Relaxed surfaces of AlInRh2 (Fm-3m)

Miller indices refer to the conventional cell with roughly a = 6.2 Å. A slab's termination, or an adsorbate's site, needn't be the most stable one. Unless it was free, the lattice is the bulk crystal's, which may come from another functional.

A (110) slab with O added as an adsorbate (Al8In8ORh16), relaxed in RPBE with the first 16 atoms held:
33
Lattice="4.4575 6.3038 0 -4.4575 6.3038 0 0 0 21.0262" pbc="T T F"
In 0 3.152 5.558
In 0 9.456 5.558
Al 0 0 6.015
Rh -2.229 4.738 6.045
Rh 2.229 4.738 6.045
Al 0 6.304 6.015
Rh -2.229 7.87 6.045
Rh 2.229 7.87 6.045
Rh 0 1.604 8.144
Al -2.229 3.152 8.098
Al 2.229 3.152 8.098
Rh 0 4.7 8.144
Rh 0 7.907 8.144
Rh 0 11.004 8.144
In -2.229 6.304 8.192
In 2.229 6.304 8.192
In -0.011 3.152 10.331
In -0.01 9.456 10.324
Al -0.019 0.036 10.422
Rh 2.203 4.736 10.41
Rh -2.234 4.777 10.38
Al -0.019 6.268 10.422
Rh 2.223 7.831 10.38
Rh -2.254 7.872 10.41
Rh -0.005 7.825 12.45
Al 2.075 9.456 12.467
Rh -0.005 11.087 12.45
Rh -0.17 1.698 12.554
Rh -0.17 4.606 12.554
Al -1.985 9.456 12.641
In -2.279 6.348 12.948
In 2.179 6.26 12.948
O 1.002 3.152 13.644

A (110) slab with O added as an adsorbate (Al8In8ORh16), relaxed in RPBE with the first 16 atoms held:
33
Lattice="4.4575 6.3038 0 -4.4575 6.3038 0 0 0 21.0262" pbc="T T F"
In 0 3.152 5.558
In 0 9.456 5.558
Al 0 0 6.015
Rh -2.229 4.738 6.045
Rh 2.229 4.738 6.045
Al 0 6.304 6.015
Rh -2.229 7.87 6.045
Rh 2.229 7.87 6.045
Rh 0 1.604 8.144
Al -2.229 3.152 8.098
Al 2.229 3.152 8.098
Rh 0 4.7 8.144
Rh 0 7.907 8.144
Rh 0 11.004 8.144
In -2.229 6.304 8.192
In 2.229 6.304 8.192
In -0.011 3.155 10.327
In 0.003 9.443 10.333
Rh -2.249 4.756 10.411
Rh 2.247 4.758 10.364
Al -0.008 6.295 10.398
Al 4.44 6.283 10.43
Rh -2.248 7.84 10.379
Rh 2.22 7.868 10.427
Rh 0.106 4.745 12.444
Rh 0.029 1.567 12.472
Al 2.202 3.151 12.472
Rh -0.082 7.835 12.454
Rh -0.147 10.954 12.498
Al -2.09 3.15 12.621
In -2.219 6.241 13.001
In 2.231 6.344 12.968
O -2.923 4.231 13.784

A (110) slab with CO added as an adsorbate (Al8CIn8ORh16), relaxed in RPBE with the first 16 atoms held:
34
Lattice="4.4575 6.3038 0 -4.4575 6.3038 0 0 0 21.0262" pbc="T T F"
In 0 3.152 5.558
In 0 9.456 5.558
Al 0 0 6.015
Rh -2.229 4.738 6.045
Rh 2.229 4.738 6.045
Al 0 6.304 6.015
Rh -2.229 7.87 6.045
Rh 2.229 7.87 6.045
Rh 0 1.604 8.144
Al -2.229 3.152 8.098
Al 2.229 3.152 8.098
Rh 0 4.7 8.144
Rh 0 7.907 8.144
Rh 0 11.004 8.144
In -2.229 6.304 8.192
In 2.229 6.304 8.192
In 0 9.436 10.324
In 0 3.148 10.353
Rh -2.227 4.739 10.372
Rh 2.226 4.739 10.372
Al 0 6.298 10.414
Rh -2.284 7.834 10.408
Rh 2.284 7.834 10.408
Al 0 12.581 10.4
Rh -0.001 4.743 12.478
Rh 0 7.876 12.456
Al -2.168 9.471 12.493
Al 2.168 9.471 12.492
Rh 0 11.045 12.464
Rh -0.001 1.701 12.743
In -2.215 6.307 12.951
In 2.213 6.307 12.95
C -0.005 2.02 14.581
O -0.008 2.211 15.728

A (110) slab with CO added as an adsorbate (Al8CIn8ORh16), relaxed in RPBE with the first 16 atoms held:
34
Lattice="4.4575 6.3038 0 -4.4575 6.3038 0 0 0 21.0262" pbc="T T F"
In 0 3.152 5.558
In 0 9.456 5.558
Al 0 0 6.015
Rh -2.229 4.738 6.045
Rh 2.229 4.738 6.045
Al 0 6.304 6.015
Rh -2.229 7.87 6.045
Rh 2.229 7.87 6.045
Rh 0 1.604 8.144
Al -2.229 3.152 8.098
Al 2.229 3.152 8.098
Rh 0 4.7 8.144
Rh 0 7.907 8.144
Rh 0 11.004 8.144
In -2.229 6.304 8.192
In 2.229 6.304 8.192
In 0 9.455 10.323
In -0.001 3.152 10.36
Rh -2.201 4.763 10.393
Rh 2.2 4.763 10.393
Al 0 6.311 10.397
Rh -2.258 7.844 10.393
Rh 2.257 7.844 10.394
Al 0 12.6 10.396
Rh -0.001 7.832 12.454
Al -2.106 9.456 12.472
Al 2.103 9.456 12.473
Rh -0.001 11.079 12.454
Rh -0.001 1.741 12.664
Rh -0.001 4.564 12.663
In -2.23 6.304 13.021
In 2.228 6.304 13.021
C -0.01 3.152 14.148
O -0.016 3.153 15.331
